Relaxed structures from a DFT study of Ta(NtBu)(NEt2)3 adsorbed on bare Ir(111)

They can include metastable forms and reference structures, such as a clean host or a free molecule. Learned potentials proposed many of the starting structures, and made any amorphous part.

A slab (C16H39Ir100N4Ta), relaxed in r2SCAN+rVV10 with the first 50 atoms held:
160
Lattice="13.5546 0 0 -6.7773 11.7386 0 0 0 31" pbc="T T F"
Ir 0 1.565 5
Ir 2.711 1.565 5
Ir 5.422 1.565 5
Ir 8.133 1.565 5
Ir 10.844 1.565 5
Ir -1.355 3.913 5
Ir 1.355 3.913 5
Ir 4.066 3.913 5
Ir 6.777 3.913 5
Ir 9.488 3.913 5
Ir -2.711 6.261 5
Ir 0 6.261 5
Ir 2.711 6.261 5
Ir 5.422 6.261 5
Ir 8.133 6.261 5
Ir -4.066 8.608 5
Ir -1.355 8.608 5
Ir 1.355 8.608 5
Ir 4.066 8.608 5
Ir 6.777 8.608 5
Ir -5.422 10.956 5
Ir -2.711 10.956 5
Ir 0 10.956 5
Ir 2.711 10.956 5
Ir 5.422 10.956 5
Ir 1.355 0.783 7.213
Ir 4.066 0.783 7.213
Ir 6.777 0.783 7.213
Ir 9.488 0.783 7.213
Ir 12.199 0.783 7.213
Ir 0 3.13 7.213
Ir 2.711 3.13 7.213
Ir 5.422 3.13 7.213
Ir 8.133 3.13 7.213
Ir 10.844 3.13 7.213
Ir -1.355 5.478 7.213
Ir 1.355 5.478 7.213
Ir 4.066 5.478 7.213
Ir 6.777 5.478 7.213
Ir 9.488 5.478 7.213
Ir -2.711 7.826 7.213
Ir 0 7.826 7.213
Ir 2.711 7.826 7.213
Ir 5.422 7.826 7.213
Ir 8.133 7.826 7.213
Ir -4.066 10.174 7.213
Ir -1.355 10.174 7.213
Ir 1.355 10.174 7.213
Ir 4.066 10.174 7.213
Ir 6.777 10.174 7.213
Ir 2.702 0.002 9.384
Ir 5.42 -0.001 9.378
Ir 13.549 0.006 9.375
Ir 1.346 2.345 9.39
Ir 6.787 2.34 9.383
Ir 9.51 2.328 9.42
Ir 12.184 2.338 9.402
Ir 4.061 2.351 9.368
Ir 0 4.691 9.382
Ir 2.714 4.705 9.379
Ir 5.42 4.701 9.382
Ir 8.137 4.689 9.386
Ir 10.845 4.689 9.388
Ir -4.065 7.041 9.38
Ir -1.353 7.041 9.382
Ir 6.775 7.048 9.382
Ir 1.359 7.051 9.386
Ir 4.064 7.073 9.427
Ir -2.711 9.392 9.381
Ir 0.007 9.398 9.387
Ir 5.41 9.399 9.409
Ir 8.128 9.391 9.384
Ir 1.373 11.734 9.409
Ir 2.731 9.409 9.475
Ir 4.061 11.735 9.464
Ir 0.031 1.56 11.54
Ir 5.401 1.586 11.538
Ir 8.12 1.588 11.548
Ir -1.347 3.931 11.549
Ir 5.434 6.233 11.547
Ir 6.809 8.603 11.548
Ir -0.047 10.948 11.537
Ir 2.722 1.57 11.557
Ir 1.362 3.917 11.559
Ir 4.062 3.901 11.555
Ir 6.773 3.903 11.554
Ir 9.484 3.925 11.562
Ir 2.696 6.242 11.562
Ir -2.712 6.269 11.557
Ir -0.003 6.251 11.565
Ir 8.15 6.255 11.551
Ir -4.054 8.602 11.557
Ir -1.371 8.595 11.554
Ir 1.323 8.566 11.56
Ir -5.423 10.953 11.551
Ir -2.729 10.954 11.551
Ir 4.114 8.572 11.749
Ir 5.457 10.954 11.653
Ir 10.846 1.586 11.763
Ir 2.586 10.928 11.811
H -0.396 11.554 13.539
H -0.336 1.72 13.718
H 5.442 6.056 13.654
H -1.216 3.244 13.773
H 9.512 3.976 13.761
H 6.48 8.536 13.824
N 11.142 1.516 13.924
N 4.379 8.637 13.914
H 0.377 9.152 13.859
H -5.606 10.508 13.912
N 2.468 10.92 13.978
Ta 4.392 10.944 13.954
H 7.372 1.17 14.102
H 3.332 6.819 14.128
H 2.35 8.257 14.09
C -1.164 2.238 14.239
C 6.971 0.199 14.393
H 1.245 0.456 14.449
H 9.13 1.618 14.396
C 5.666 8.107 14.439
C 5.839 6.604 14.534
C 3.269 7.853 14.499
H 6.9 6.358 14.595
C 10.043 2.094 14.734
C 9.85 3.599 14.743
C 1.237 10.913 14.837
C -5.461 11.16 14.784
C 0.501 9.562 14.866
H 10.737 4.17 15.014
H -4.442 10.988 15.139
H 6.231 0.35 15.184
H -0.504 9.718 15.266
H 9.05 3.843 15.448
H 5.323 6.166 15.39
H 5.811 8.534 15.435
H 0.999 8.831 15.494
N 5.689 10.954 15.511
C -0.746 2.43 15.688
H 0.142 3.067 15.682
H 10.212 1.773 15.771
C 7.099 10.838 15.873
C 3.201 7.828 16.017
H -0.48 1.493 16.165
H -1.506 2.931 16.289
H 2.321 7.254 16.318
H 7.3 9.825 16.252
C 1.543 11.243 16.311
H 8.791 0.478 16.437
H 3.106 8.83 16.432
H 3.817 11.076 16.401
H 4.068 7.353 16.474
C 4.867 11.111 16.708
H -6.266 11.507 16.728
H 2.147 10.475 16.788
H 0.594 11.261 16.848
H 11.781 0.377 17.139
H 5.106 9.07 17.453
C 5.091 10.092 17.825
H 6.033 10.28 18.34
H 4.29 10.175 18.563

A slab (C16H39Ir100N4Ta), relaxed in r2SCAN+rVV10 with the first 50 atoms held:
160
Lattice="13.5546 0 0 -6.7773 11.7386 0 0 0 31" pbc="T T F"
Ir 0 1.565 5
Ir 2.711 1.565 5
Ir 5.422 1.565 5
Ir 8.133 1.565 5
Ir 10.844 1.565 5
Ir -1.355 3.913 5
Ir 1.355 3.913 5
Ir 4.066 3.913 5
Ir 6.777 3.913 5
Ir 9.488 3.913 5
Ir -2.711 6.261 5
Ir 0 6.261 5
Ir 2.711 6.261 5
Ir 5.422 6.261 5
Ir 8.133 6.261 5
Ir -4.066 8.608 5
Ir -1.355 8.608 5
Ir 1.355 8.608 5
Ir 4.066 8.608 5
Ir 6.777 8.608 5
Ir -5.422 10.956 5
Ir -2.711 10.956 5
Ir 0 10.956 5
Ir 2.711 10.956 5
Ir 5.422 10.956 5
Ir 1.355 0.783 7.213
Ir 4.066 0.783 7.213
Ir 6.777 0.783 7.213
Ir 9.488 0.783 7.213
Ir 12.199 0.783 7.213
Ir 0 3.13 7.213
Ir 2.711 3.13 7.213
Ir 5.422 3.13 7.213
Ir 8.133 3.13 7.213
Ir 10.844 3.13 7.213
Ir -1.355 5.478 7.213
Ir 1.355 5.478 7.213
Ir 4.066 5.478 7.213
Ir 6.777 5.478 7.213
Ir 9.488 5.478 7.213
Ir -2.711 7.826 7.213
Ir 0 7.826 7.213
Ir 2.711 7.826 7.213
Ir 5.422 7.826 7.213
Ir 8.133 7.826 7.213
Ir -4.066 10.174 7.213
Ir -1.355 10.174 7.213
Ir 1.355 10.174 7.213
Ir 4.066 10.174 7.213
Ir 6.777 10.174 7.213
Ir 0.001 0.01 9.419
Ir 8.131 0.001 9.385
Ir -1.337 2.332 9.427
Ir 1.344 2.34 9.404
Ir 4.061 2.344 9.39
Ir 6.777 2.348 9.379
Ir 9.494 2.346 9.392
Ir -2.712 4.698 9.398
Ir -0.004 4.691 9.392
Ir 2.707 4.692 9.387
Ir 5.423 4.694 9.377
Ir 8.133 4.702 9.39
Ir -1.362 7.046 9.39
Ir 1.353 7.044 9.386
Ir 4.064 7.043 9.38
Ir 6.779 7.049 9.389
Ir -4.069 7.066 9.418
Ir -5.417 9.39 9.398
Ir -2.731 9.385 9.415
Ir -0.009 9.393 9.392
Ir 2.708 9.392 9.385
Ir 5.425 9.397 9.391
Ir -4.067 11.737 9.377
Ir -1.361 11.735 9.392
Ir 4.079 11.734 9.4
Ir 2.74 1.567 11.546
Ir 6.748 8.592 11.542
Ir 5.43 1.57 11.558
Ir 8.133 1.566 11.565
Ir 10.824 1.562 11.562
Ir -1.361 3.928 11.565
Ir 1.36 3.936 11.553
Ir 4.071 3.915 11.56
Ir 6.772 3.907 11.563
Ir 9.478 3.903 11.565
Ir 5.409 6.245 11.552
Ir 8.129 6.232 11.559
Ir -2.705 6.257 11.564
Ir 0.004 6.269 11.562
Ir 2.711 6.26 11.562
Ir -1.349 8.611 11.559
Ir 1.341 8.607 11.564
Ir 4.052 8.603 11.557
Ir -5.404 10.962 11.6
Ir -2.705 10.961 11.56
Ir 0.003 10.958 11.566
Ir 2.699 10.954 11.562
Ir 5.403 10.951 11.592
Ir 0.011 1.559 11.765
Ir -4.117 8.623 11.77
H -1.455 3.736 13.76
H -2.377 6.877 13.82
H 7.094 7.965 13.774
H 4.364 8.63 13.763
H 2.208 2.227 13.858
H 0.975 3.463 13.869
H 8.363 6.749 13.89
N -4.539 8.78 13.869
N 0.247 1.492 13.955
H 3.575 11.085 13.971
H -2.755 11.389 13.967
H 11.751 1.212 14.138
Ta -5.894 11.086 14.169
C 1.265 2.504 14.342
C 8.048 7.746 14.278
H -2.572 9.344 14.29
H 3.929 1.325 14.498
C 12.516 1.786 14.657
C -1.468 3.239 14.748
C -3.311 8.648 14.689
C 4.196 0.319 14.822
C -2.677 7.268 14.804
N 6.085 10.481 14.784
C 4.508 8.599 14.855
H 5.272 0.304 15.01
H 11.049 3.28 15.086
H 5.297 7.879 15.059
C 3.658 10.92 15.051
H -3.325 6.525 15.269
H 3.574 8.242 15.294
H -0.856 3.847 15.413
H -1.762 7.346 15.396
C 4.842 9.999 15.371
H 2.732 10.451 15.39
H 10.529 0.149 15.544
H 12.584 1.373 15.672
H -3.567 8.988 15.698
C 1.527 2.757 15.822
C 7.774 7.629 15.768
N -4.781 11.365 15.832
H 2.005 3.735 15.912
H 7.014 6.861 15.925
C -3.35 11.61 16.041
H 2.198 2.018 16.241
H 7.394 8.574 16.153
H 8.653 7.342 16.343
H 0.62 2.774 16.425
H -2.881 10.708 16.449
H 3.534 0.632 16.831
C 4.956 9.929 16.906
H 7.045 11.202 16.979
C -5.45 11.365 17.143
H 5.782 9.294 17.227
H 4.03 9.512 17.309
H 5.084 10.926 17.334
H 1.431 0.626 17.591
H -4.921 9.335 17.735
C -4.925 10.342 18.149
H -3.915 10.577 18.487
H -5.572 10.343 19.029

The free adsorbate (C16H39N4Ta), relaxed in r2SCAN+rVV10:
60
C16H39N4Ta
Ta 0.105 0.119 0.092
C -3.577 -0.916 1.113
C -2.994 0.469 0.81
C -3.838 1.151 -0.275
C -3.003 1.321 2.085
N -1.647 0.334 0.338
H -3.552 -1.541 0.219
H -4.613 -0.838 1.453
H -2.995 -1.41 1.894
H -3.828 0.553 -1.188
H -3.429 2.136 -0.508
H -4.873 1.273 0.052
H -2.584 2.308 1.88
H -2.394 0.846 2.856
H -4.019 1.447 2.467
C -0.702 2.782 -2.725
C -0.133 2.852 -1.312
N 0.693 1.703 -0.953
C 1.921 1.561 -1.735
C 2.844 2.775 -1.7
H 0.083 2.797 -3.484
H -1.358 3.634 -2.913
H -1.282 1.865 -2.848
H -0.953 2.895 -0.595
H 0.442 3.779 -1.19
H 1.69 1.32 -2.783
H 2.471 0.693 -1.347
H 2.403 3.625 -2.222
H 3.787 2.539 -2.195
H 3.057 3.079 -0.675
C 2.8 1.619 1.795
C 2.096 0.543 2.594
N 1.078 -0.158 1.836
C 0.449 -1.228 2.614
C 1.305 -2.485 2.744
H 3.31 1.19 0.929
H 3.549 2.122 2.409
H 2.092 2.364 1.431
H 1.642 0.992 3.493
H 2.847 -0.171 2.961
H 0.178 -0.848 3.611
H -0.497 -1.504 2.132
H 2.25 -2.282 3.249
H 0.779 -3.249 3.321
H 1.525 -2.891 1.756
C -1.119 -3.577 -0.483
C -0.8 -2.429 -1.436
N 0.278 -1.569 -0.959
C 1.616 -2.125 -1.146
C 2.098 -2.13 -2.594
H -1.923 -4.2 -0.882
H -1.44 -3.183 0.484
H -0.253 -4.22 -0.317
H -1.688 -1.81 -1.566
H -0.551 -2.834 -2.425
H 2.32 -1.546 -0.534
H 1.665 -3.148 -0.745
H 3.115 -2.524 -2.656
H 1.464 -2.754 -3.225
H 2.09 -1.12 -3.006

A slab (C16H39Ir100N4Ta), relaxed in rev-vdW-DF2 with the first 50 atoms held:
160
Lattice="13.6427 0 0 -6.8213 11.8149 0 0 0 31.2015" pbc="T T F"
Ir 0 1.575 5.032
Ir 2.729 1.575 5.032
Ir 5.457 1.575 5.032
Ir 8.186 1.575 5.032
Ir 10.914 1.575 5.032
Ir -1.364 3.938 5.032
Ir 1.364 3.938 5.032
Ir 4.092 3.938 5.032
Ir 6.821 3.938 5.032
Ir 9.55 3.938 5.032
Ir -2.729 6.302 5.032
Ir 0 6.302 5.032
Ir 2.729 6.302 5.032
Ir 5.457 6.302 5.032
Ir 8.186 6.302 5.032
Ir -4.092 8.664 5.032
Ir -1.364 8.664 5.032
Ir 1.364 8.664 5.032
Ir 4.092 8.664 5.032
Ir 6.821 8.664 5.032
Ir -5.457 11.027 5.032
Ir -2.729 11.027 5.032
Ir 0 11.027 5.032
Ir 2.729 11.027 5.032
Ir 5.457 11.027 5.032
Ir 1.364 0.788 7.26
Ir 4.092 0.788 7.26
Ir 6.821 0.788 7.26
Ir 9.55 0.788 7.26
Ir 12.278 0.788 7.26
Ir 0 3.15 7.26
Ir 2.729 3.15 7.26
Ir 5.457 3.15 7.26
Ir 8.186 3.15 7.26
Ir 10.914 3.15 7.26
Ir -1.364 5.514 7.26
Ir 1.364 5.514 7.26
Ir 4.092 5.514 7.26
Ir 6.821 5.514 7.26
Ir 9.55 5.514 7.26
Ir -2.729 7.877 7.26
Ir 0 7.877 7.26
Ir 2.729 7.877 7.26
Ir 5.457 7.877 7.26
Ir 8.186 7.877 7.26
Ir -4.092 10.24 7.26
Ir -1.364 10.24 7.26
Ir 1.364 10.24 7.26
Ir 4.092 10.24 7.26
Ir 6.821 10.24 7.26
Ir 2.72 0.002 9.443
Ir 5.455 0 9.437
Ir 13.635 0.005 9.436
Ir 1.355 2.361 9.448
Ir 4.088 2.367 9.43
Ir 6.83 2.356 9.443
Ir 0 4.722 9.443
Ir 2.732 4.736 9.44
Ir 5.455 4.731 9.441
Ir 8.19 4.72 9.445
Ir 10.915 4.72 9.447
Ir -4.092 7.087 9.441
Ir -1.362 7.087 9.442
Ir 1.368 7.097 9.447
Ir 6.818 7.094 9.442
Ir -2.729 9.453 9.441
Ir 0.007 9.458 9.444
Ir 8.181 9.452 9.443
Ir 9.572 2.342 9.481
Ir 12.262 2.352 9.467
Ir 4.09 7.121 9.488
Ir 2.749 9.473 9.539
Ir 5.444 9.461 9.473
Ir 1.383 11.809 9.47
Ir 4.086 11.812 9.529
Ir 0.032 1.568 11.614
Ir 2.738 1.58 11.631
Ir 5.436 1.595 11.613
Ir 8.172 1.598 11.623
Ir 1.37 3.942 11.634
Ir 4.088 3.928 11.63
Ir 6.816 3.929 11.629
Ir -1.357 3.957 11.624
Ir 9.545 3.951 11.634
Ir -2.73 6.309 11.632
Ir -0.004 6.292 11.64
Ir 2.714 6.283 11.637
Ir 5.468 6.274 11.619
Ir 8.202 6.296 11.626
Ir 1.329 8.623 11.635
Ir -4.082 8.658 11.633
Ir -1.381 8.652 11.628
Ir 6.854 8.66 11.622
Ir -5.459 11.024 11.624
Ir -2.747 11.026 11.626
Ir -0.051 11.018 11.607
Ir 5.491 11.025 11.732
Ir 10.917 1.598 11.843
Ir 4.142 8.629 11.827
Ir 2.598 11.001 11.896
H -0.385 11.677 13.643
H -0.346 1.741 13.815
H 5.516 6.106 13.754
H -1.24 3.269 13.876
H 9.638 4.011 13.851
H 6.51 8.593 13.918
H 0.374 9.243 13.928
N 11.211 1.526 14.023
N 4.402 8.694 14.012
H -5.661 10.633 13.988
Ta 4.416 11.019 14.049
N 2.48 10.998 14.07
H 7.438 1.203 14.244
H 3.345 6.867 14.203
H 2.36 8.318 14.171
C -1.181 2.255 14.345
C 7.027 0.222 14.515
H 9.184 1.633 14.465
C 5.693 8.166 14.544
H 1.241 0.497 14.584
C 3.283 7.906 14.587
C 5.874 6.661 14.655
C 10.1 2.103 14.828
H 6.945 6.426 14.752
C 9.909 3.613 14.853
C 0.497 9.642 14.948
C 1.245 10.991 14.939
C -5.514 11.259 14.889
H 10.786 4.18 15.194
H -4.488 11.07 15.241
H 6.283 0.361 15.316
H -0.517 9.798 15.35
H 9.06 3.848 15.515
H 5.334 6.216 15.503
H 5.838 8.607 15.543
H 0.99 8.891 15.573
N 5.714 11.023 15.623
C -0.764 2.446 15.8
H 0.121 3.102 15.798
H 10.251 1.766 15.872
C 7.133 10.904 15.972
C 3.199 7.86 16.109
H -0.481 1.505 16.277
H 7.342 9.875 16.327
H -1.536 2.935 16.411
H 2.31 7.276 16.392
C 1.563 11.298 16.419
H 3.095 8.862 16.544
H 3.843 11.157 16.536
H 8.858 0.463 16.561
H 4.066 7.376 16.575
C 4.903 11.178 16.835
H -6.317 11.556 16.85
H 2.175 10.516 16.884
H 0.611 11.308 16.969
H 11.879 0.37 17.276
H 5.101 9.115 17.572
C 5.125 10.145 17.947
H 6.09 10.305 18.447
H 4.337 10.251 18.708

A slab (C16H39Ir100N4Ta), relaxed in vdW-DF2 with the first 50 atoms held:
160
Lattice="14.0913 0 0 -7.0457 12.2034 0 0 0 32.2276" pbc="T T F"
Ir 0 1.627 5.198
Ir 2.818 1.627 5.198
Ir 5.637 1.627 5.198
Ir 8.455 1.627 5.198
Ir 11.273 1.627 5.198
Ir -1.409 4.068 5.198
Ir 1.409 4.068 5.198
Ir 4.227 4.068 5.198
Ir 7.045 4.068 5.198
Ir 9.864 4.068 5.198
Ir -2.818 6.509 5.198
Ir 0 6.509 5.198
Ir 2.818 6.509 5.198
Ir 5.637 6.509 5.198
Ir 8.455 6.509 5.198
Ir -4.227 8.949 5.198
Ir -1.409 8.949 5.198
Ir 1.409 8.949 5.198
Ir 4.227 8.949 5.198
Ir 7.045 8.949 5.198
Ir -5.637 11.39 5.198
Ir -2.818 11.39 5.198
Ir 0 11.39 5.198
Ir 2.818 11.39 5.198
Ir 5.637 11.39 5.198
Ir 1.409 0.814 7.499
Ir 4.227 0.814 7.499
Ir 7.045 0.814 7.499
Ir 9.864 0.814 7.499
Ir 12.682 0.814 7.499
Ir 0 3.254 7.499
Ir 2.818 3.254 7.499
Ir 5.637 3.254 7.499
Ir 8.455 3.254 7.499
Ir 11.273 3.254 7.499
Ir -1.409 5.695 7.499
Ir 1.409 5.695 7.499
Ir 4.227 5.695 7.499
Ir 7.045 5.695 7.499
Ir 9.864 5.695 7.499
Ir -2.818 8.136 7.499
Ir 0 8.136 7.499
Ir 2.818 8.136 7.499
Ir 5.637 8.136 7.499
Ir 8.455 8.136 7.499
Ir -4.227 10.577 7.499
Ir -1.409 10.577 7.499
Ir 1.409 10.577 7.499
Ir 4.227 10.577 7.499
Ir 7.045 10.577 7.499
Ir 2.805 0.003 9.746
Ir 5.633 0.001 9.74
Ir 14.071 0.003 9.744
Ir 4.22 2.445 9.731
Ir 7.056 2.434 9.748
Ir -0.002 4.878 9.745
Ir 2.82 4.894 9.742
Ir 5.632 4.889 9.743
Ir 8.456 4.876 9.746
Ir 11.272 4.873 9.746
Ir -1.409 7.322 9.745
Ir 1.414 7.335 9.75
Ir 7.037 7.332 9.744
Ir 9.86 7.322 9.742
Ir -2.822 9.766 9.743
Ir 0.009 9.769 9.741
Ir 8.444 9.766 9.743
Ir 1.396 2.439 9.75
Ir 9.892 2.413 9.793
Ir 12.662 2.427 9.773
Ir 4.22 7.365 9.799
Ir 5.616 9.779 9.783
Ir 1.433 12.197 9.784
Ir 2.844 9.79 9.858
Ir 4.222 12.199 9.851
Ir 0.032 1.614 11.982
Ir 2.826 1.632 12.012
Ir 5.613 1.645 11.993
Ir 8.446 1.654 12.001
Ir -1.403 4.097 11.995
Ir 1.414 4.073 12.013
Ir 4.222 4.055 12.01
Ir 7.038 4.06 12.011
Ir 9.854 4.087 12.005
Ir -2.823 6.519 12.01
Ir -0.004 6.499 12.02
Ir 2.8 6.487 12.013
Ir 5.647 6.476 11.987
Ir 8.471 6.504 12.005
Ir -4.219 8.945 12.01
Ir -1.428 8.938 12.007
Ir 1.368 8.91 12.011
Ir 7.078 8.953 11.994
Ir -5.65 11.385 11.997
Ir -2.842 11.39 12.009
Ir -0.063 11.376 11.974
Ir 5.649 11.392 12.202
Ir 11.285 1.67 12.289
Ir 4.294 8.898 12.269
Ir 2.661 11.369 12.339
H 6.811 0.053 14.213
H 5.776 6.4 14.309
H -0.386 1.8 14.36
H 10.173 4.148 14.429
H 0.41 9.719 14.441
H -1.265 3.312 14.455
H 6.646 8.883 14.521
N 4.53 8.997 14.535
N 11.611 1.576 14.572
H -6.067 10.883 14.552
N 2.586 11.403 14.628
Ta 4.531 11.412 14.6
H 3.448 7.175 14.747
H 2.473 8.62 14.687
C -1.198 2.308 14.893
H 7.81 1.298 14.953
H 9.571 1.768 14.979
H 1.118 0.34 15.14
C 7.359 0.322 15.117
C 3.381 8.208 15.108
C 5.827 8.46 15.112
C 6.024 6.94 15.232
C 10.485 2.19 15.373
C 10.341 3.721 15.423
H 7.08 6.74 15.437
C -5.888 11.495 15.437
C 0.547 10.072 15.462
C 1.326 11.417 15.505
H -4.871 11.28 15.777
H 6.615 0.42 15.913
H 11.198 4.233 15.862
H -0.449 10.227 15.886
H 9.459 3.958 16.026
H 5.43 6.493 16.03
H 1.034 9.294 16.043
H 5.917 8.883 16.114
N 5.764 11.396 16.278
H 10.592 1.834 16.405
C -0.76 2.478 16.364
H 0.056 3.206 16.371
C 3.266 8.172 16.645
C 7.218 11.179 16.561
H -0.383 1.555 16.791
H 2.374 7.597 16.908
H 7.379 10.143 16.889
H -1.55 2.865 17.009
C 1.681 11.668 16.998
H 4.118 7.69 17.124
H 3.158 9.168 17.068
H 9.156 0.454 17.159
H 2.35 10.908 17.393
H -6.609 11.805 17.424
H 4.029 11.882 17.368
H 0.757 11.614 17.579
C 5.076 11.689 17.569
H 12.524 0.417 17.989
H 4.89 9.618 18.294
C 5.188 10.599 18.662
H 6.205 10.523 19.048
H 4.535 10.863 19.499
